Relaxed structures: amorphous Co58Fe22Ta20

A learned potential made each cell by melting and quenching, and DFT then relaxed it at 0 K.

A cell of the glass, with its volume free (Co58Fe22Ta20), relaxed in r2SCAN:
100
Lattice="10.7643 0 0 0 10.7643 0 0 0 10.7643" pbc="T T T"
Co 8.478 1.9 0.131
Fe 2.08 3.25 0.072
Fe 10.252 6.642 0.126
Co 8.578 10.406 0.169
Fe 10.134 3.947 0.394
Fe 3.931 5.024 0.378
Fe 6.027 7.09 0.408
Ta 4.928 2.434 0.517
Co 8.335 8.111 0.7
Co 10.473 9.18 0.779
Fe 2.074 9.768 0.885
Ta 0.085 1.222 0.987
Co 7.419 3.651 0.98
Fe 6.481 9.436 1.062
Co 4.474 10.738 1.069
Co 1.519 5.135 1.201
Co 7.993 5.865 1.277
Co 1.399 7.531 1.334
Fe 2.601 1.304 1.708
Co 6.826 1.057 1.769
Ta 4.191 8.284 1.868
Co 5.686 5.192 1.97
Co 9.985 5.184 2.299
Co 0.952 3.222 2.402
Fe 3.523 3.548 2.44
Co 9.084 2.689 2.481
Co 3.265 6.078 2.542
Ta 9.802 7.717 2.835
Co 0.76 10.21 2.824
Ta 8.806 10.604 2.751
Co 4.706 1.335 3.001
Fe 6.302 3.165 3.036
Ta 6.952 7.624 3.043
Fe 1.079 5.829 3.381
Fe 5.795 10.006 3.352
Co 3.272 10.191 3.377
Fe 8.035 5.125 3.693
Co 10.635 1.393 3.868
Ta 1.813 8.206 3.859
Co 2.332 1.734 3.97
Fe 4.74 5.136 4.158
Co 4.555 7.595 4.161
Co 2.361 4.151 4.36
Ta 10.524 3.987 4.571
Fe 6.746 1.208 4.658
Fe 4.409 2.683 4.75
Co 8.47 2.741 4.703
Co 10.194 9.303 4.844
Co 7.857 9.843 4.826
Fe 10.556 6.676 5.136
Co 6.553 6.173 5.232
Co 6.445 3.828 5.35
Co 2.687 6.301 5.268
Co 8.436 7.529 5.291
Co 6.102 8.597 5.537
Ta 1.441 10.679 5.51
Ta 4.419 0.123 5.59
Fe 9.404 0.808 5.887
Fe 3.429 8.598 5.872
Co 1.344 2.665 5.984
Co 1.188 8.116 6.454
Ta 3.594 4.185 6.573
Ta 8.711 5.106 6.551
Co 4.744 6.577 6.579
Co 5.403 2.276 6.894
Co 7.787 2.53 6.939
Ta 1.036 5.503 7.048
Co 8.495 9.152 7.033
Co 3.055 1.6 7.113
Ta 6.756 0.12 7.157
Co 10.13 3.034 7.176
Co 7.102 7.266 7.351
Co 10.636 9.724 7.417
Co 9.838 7.187 7.556
Co 5.064 8.971 7.556
Co 0.731 1.102 7.683
Ta 6.194 4.675 7.764
Co 2.597 9.931 7.804
Co 3.014 7.382 7.954
Co 1.742 3.365 8.355
Co 4.658 0.601 8.543
Ta 8.952 0.811 8.635
Co 3.581 5.255 8.803
Fe 4.143 3.029 8.946
Co 10.273 4.886 8.905
Fe 5.281 6.924 8.961
Fe 6.492 2.329 9.071
Co 8.402 3.611 9.098
Ta 1.115 8.188 9.303
Co 9.324 8.747 9.299
Ta 8.09 6.266 9.405
Co 6.93 8.871 9.368
Co 10.683 2.422 9.517
Ta 2.43 0.992 9.713
Co 1.481 5.631 9.748
Co 0.272 10.516 9.666
Ta 4.201 9.249 9.845
Co 6.419 0.325 10.132
Co 6.093 4.758 10.253
Co 3.203 7.149 10.593

A cell of the glass, with its volume free (Co58Fe22Ta20), relaxed in r2SCAN:
100
Lattice="10.7546 0 0 0 10.7546 0 0 0 10.7546" pbc="T T T"
Co 5.403 0.985 0.024
Co 4.327 3.256 0.021
Ta 1.606 7.904 0.124
Co 6.109 9.208 0.084
Co 9.766 7.327 0.245
Co 2.305 5.009 0.496
Co 7.8 0.515 0.738
Fe 5.982 4.801 0.787
Ta 3.887 9.774 0.795
Ta 9.876 1.973 1.046
Fe 1.793 2.76 1.053
Co 10.725 4.544 1.152
Co 8.35 4.013 1.326
Ta 3.945 6.732 1.344
Co 7.117 6.788 1.322
Ta 1.381 10.731 1.437
Co 6.123 2.585 1.649
Ta 8.01 9.065 1.902
Co 3.814 1.539 2.014
Co 1.122 6.356 2.048
Co 10.662 8.602 2.039
Fe 5.933 0.196 2.307
Co 3.982 4.001 2.289
Co 5.446 8.418 2.344
Co 9.693 0.056 2.549
Ta 9.392 6.315 2.54
Co 2.409 8.421 2.634
Fe 7.923 1.782 3.004
Co 1.796 4.133 3.007
Co 5.367 5.776 3.108
Co 1.229 1.626 3.221
Co 10.103 3.551 3.172
Ta 7.483 4.494 3.591
Fe 7.161 7.136 3.777
Ta 3.567 10.311 3.765
Fe 5.584 2.908 3.851
Fe 0.636 9.942 3.859
Co 9.054 8.58 4.038
Fe 2.335 6.256 4.092
Co 0.357 7.542 4.144
Fe 4.31 7.606 4.197
Fe 6.321 9.272 4.349
Fe 3.291 2.168 4.352
Co 5.664 0.732 4.648
Fe 10.016 1.487 4.595
Co 8.188 10.699 4.6
Fe 0.209 5.261 4.66
Ta 4.087 4.654 5.021
Co 1.057 3.137 5.095
Co 2.187 8.639 5.153
Fe 7.473 2.187 5.423
Co 9.301 3.678 5.509
Ta 8.798 6.269 5.691
Ta 1.598 0.58 5.777
Fe 5.922 6.742 5.83
Co 6.654 4.386 6.149
Co 7.693 8.537 6.135
Co 4.732 9.047 6.106
Ta 10.339 9.186 6.175
Co 5.12 2.526 6.253
Co 3.303 6.774 6.255
Co 4.039 0.475 6.534
Co 1.845 4.824 6.538
Co 0.836 6.982 6.462
Co 6.556 0.026 6.749
Co 2.822 2.692 6.686
Fe 8.898 0.795 6.87
Ta 0.096 2.489 7.386
Co 4.123 4.454 7.517
Ta 2.544 8.955 7.614
Co 6.913 2.157 7.754
Fe 8.427 3.861 7.785
Fe 10.564 5.174 7.762
Co 7.27 6.268 7.827
Co 4.781 6.62 7.93
Fe 9.3 7.278 8.073
Co 0.266 10.679 8.077
Co 2.416 0.972 8.184
Ta 6.162 8.621 8.205
Co 8.739 9.618 8.163
Fe 2.256 6.309 8.527
Co 4.651 2.188 8.595
Co 0.407 8.284 8.708
Co 6.086 4.465 8.817
Co 4.427 10.437 8.892
Ta 2.131 3.605 9.117
Co 9.14 1.303 9.197
Fe 7.042 0.123 9.253
Co 3.938 8.078 9.655
Co 10.101 3.565 9.771
Co 4.072 5.44 9.84
Co 1.927 10.016 9.79
Fe 0.749 1.447 9.874
Co 0.426 5.786 9.92
Co 7.98 8.175 9.934
Co 6.008 6.721 10.015
Ta 8.407 5.459 10.09
Ta 7.269 2.729 10.19
Co 3.08 1.282 10.397
Ta 9.963 9.941 10.447

A cell of the glass, with its volume free (Co58Fe22Ta20), relaxed in r2SCAN:
100
Lattice="10.7697 0 0 0 10.7697 0 0 0 10.7697" pbc="T T T"
Fe 8.668 9.688 0.091
Ta 7.314 1.314 0.164
Fe 9.862 4.536 0.196
Co 4.317 7.737 0.351
Co 3.323 5.232 0.548
Co 3.272 2.842 0.741
Co 7.733 3.576 0.701
Co 0.349 9.229 0.657
Ta 6.871 7.94 0.777
Ta 1.596 0.966 0.928
Co 10.07 2.361 0.916
Co 5.595 5.718 1.095
Co 1.944 6.96 1.301
Co 10.53 6.342 1.609
Fe 2.753 9.198 1.634
Ta 4.68 0.48 1.723
Ta 1.238 4.023 1.671
Co 9.081 8.191 1.876
Ta 5.536 3.272 2.048
Fe 9.878 0.021 2.149
Ta 7.982 5.547 2.124
Co 7.365 10.459 2.226
Fe 5.029 8.74 2.533
Co 3.861 6.731 2.577
Ta 8.366 2.226 2.701
Co 3.346 4.443 2.948
Fe 0.555 8.43 2.885
Fe 2.862 2.074 3.033
Fe 0.29 2.084 3.171
Co 1.602 10.648 3.219
Co 9.973 4.549 3.325
Co 7.121 7.658 3.352
Co 5.625 5.421 3.497
Co 1.346 6.052 3.551
Co 5.792 1.437 3.806
Co 9.862 6.985 3.953
Fe 2.789 8.234 4.037
Fe 3.893 10.54 4.091
Ta 8.723 9.3 4.193
Fe 7.075 3.576 4.342
Co 6.133 9.882 4.355
Co 7.941 0.926 4.73
Ta 1.363 3.829 4.769
Co 5.108 7.539 4.769
Co 10.296 0.889 4.958
Ta 4.271 3.086 4.968
Co 9.324 3.146 5.032
Fe 3.424 5.861 4.968
Ta 7.881 6.026 5.078
Fe 0.378 9.453 5.096
Fe 1.933 1.247 5.292
Co 1.177 7.169 5.594
Co 5.82 4.914 5.742
Co 2.548 9.768 5.783
Co 10.225 5.424 5.99
Co 7.193 8.29 5.995
Co 4.346 0.837 6.198
Co 6.484 2.261 6.263
Fe 9.604 7.808 6.347
Co 4.927 9.195 6.435
Co 6.916 10.603 6.493
Co 9.198 10.087 6.629
Co 8.695 1.651 6.897
Fe 3.213 7.525 6.91
Co 10.753 3.1 6.957
Fe 8.237 3.996 6.969
Co 3.873 4.783 6.971
Co 2.375 2.722 7.092
Co 5.646 6.884 7.116
Co 0.97 8.979 7.384
Ta 1.604 5.196 7.497
Ta 0.387 0.691 7.586
Co 8.203 6.362 7.664
Fe 4.729 2.744 7.79
Co 3.109 9.924 7.946
Co 6.144 4.691 7.963
Co 0.049 6.985 8.111
Ta 5.51 0.237 8.4
Co 10.037 4.803 8.509
Ta 7.43 8.665 8.494
Co 6.964 2.512 8.718
Co 8.264 0.273 8.764
Co 2.982 1.285 8.833
Co 4.825 8.478 8.882
Co 10.047 9.208 8.976
Fe 9.257 2.563 9.126
Ta 4.101 6.057 9.118
Co 3.247 3.749 9.304
Co 7.958 4.736 9.484
Ta 0.988 2.913 9.551
Co 6.549 6.52 9.59
Co 1.43 10.38 9.558
Ta 1.978 7.993 9.656
Fe 1.192 5.528 10.119
Fe 5.614 3.971 10.196
Ta 9.357 7.014 10.168
Co 10.163 0.594 10.252
Co 4.859 1.72 10.261
Fe 3.677 10.146 10.324
Co 6.045 10.007 10.647

A cell of the glass, with its volume free (Co58Fe22Ta20), relaxed in r2SCAN:
100
Lattice="10.7705 0 0 0 10.7705 0 0 0 10.7705" pbc="T T T"
Co 7.405 10.63 0.08
Co 9.85 6.687 0.239
Co 6.497 8.367 0.192
Fe 10.037 10.316 0.219
Co 7.53 6.374 0.291
Co 2.357 9.09 0.407
Fe 4.219 0.237 0.55
Co 2.285 2.53 0.566
Ta 4.789 5.889 0.716
Ta 8.716 2.065 0.757
Co 0.433 4.062 0.8
Fe 6.955 4.06 0.811
Co 0.228 1.768 0.959
Co 4.383 8.344 1.021
Ta 1.572 6.426 1.05
Co 6.219 1.632 1.211
Co 1.871 0.314 1.683
Co 9.16 4.623 1.772
Ta 8.338 8.802 1.924
Co 5.975 10.032 2.058
Co 3.7 1.967 2.211
Ta 0.592 8.794 2.197
Co 2.818 4.421 2.251
Fe 10.217 0.321 2.549
Fe 5.155 3.754 2.515
Fe 7.16 5.831 2.528
Co 9.666 6.794 2.576
Fe 3.12 7.349 2.686
Co 7.959 0.566 2.783
Fe 1.459 2.42 3.023
Co 0.565 4.963 3.06
Ta 3.426 9.863 3.088
Fe 9.894 2.731 3.223
Ta 5.702 7.83 3.23
Ta 7.45 3.105 3.294
Fe 5.483 1.105 3.413
Co 4.536 5.632 3.619
Co 1.148 0.042 4.043
Co 8.991 5.072 4.147
Fe 9.804 9.244 4.176
Co 8.041 7.406 4.317
Co 2.194 6.119 4.383
Co 3.373 1.369 4.537
Co 1.586 8.533 4.549
Fe 7.436 9.662 4.471
Fe 2.806 3.783 4.604
Co 6.598 5.417 4.761
Ta 10.58 6.835 4.925
Co 5.172 9.999 4.936
Co 6.958 1.231 5.072
Fe 0.186 3.876 5.083
Co 3.813 7.905 5.066
Ta 9.355 0.901 5.278
Ta 5.388 3.273 5.4
Co 1.127 1.756 5.499
Co 8.164 3.573 5.706
Co 4.219 5.573 5.886
Ta 2.736 10.265 6.123
Co 0.241 9.877 6.17
Ta 6.111 7.638 6.27
Co 8.282 6.194 6.383
Co 5.018 0.992 6.544
Co 1.98 5.446 6.609
Fe 3.159 2.404 6.754
Ta 8.877 8.702 6.786
Co 6.984 10.346 6.787
Co 10.164 5.084 6.881
Co 9.854 2.508 7.098
Co 6.256 5.092 7.145
Fe 7.309 1.957 7.235
Co 1.176 3.46 7.297
Ta 1.149 7.653 7.252
Co 3.648 7.449 7.364
Co 4.788 9.486 7.424
Co 0.91 0.932 7.666
Fe 5.29 2.957 8.085
Fe 8.316 4.114 8.071
Ta 3.798 5.011 8.419
Co 9.843 6.855 8.432
Co 3.615 0.751 8.505
Co 2.432 9.314 8.53
Co 10.637 9.598 8.509
Fe 7.558 6.756 8.631
Ta 8.851 0.446 8.653
Co 6.803 9.118 8.721
Fe 5.871 0.57 9.129
Co 2.478 2.75 9.064
Co 5.312 7.133 9.095
Ta 0.774 5.173 9.216
Fe 10.395 2.623 9.371
Co 6.343 4.796 9.479
Co 7.244 2.482 9.598
Co 2.923 7.148 9.69
Co 4.426 9.323 9.694
Fe 8.81 8.579 9.885
Ta 1.495 0.383 9.969
Co 0.637 8.08 10.008
Co 8.997 4.551 10.183
Ta 4.692 2.971 10.562
Co 2.775 4.725 10.6
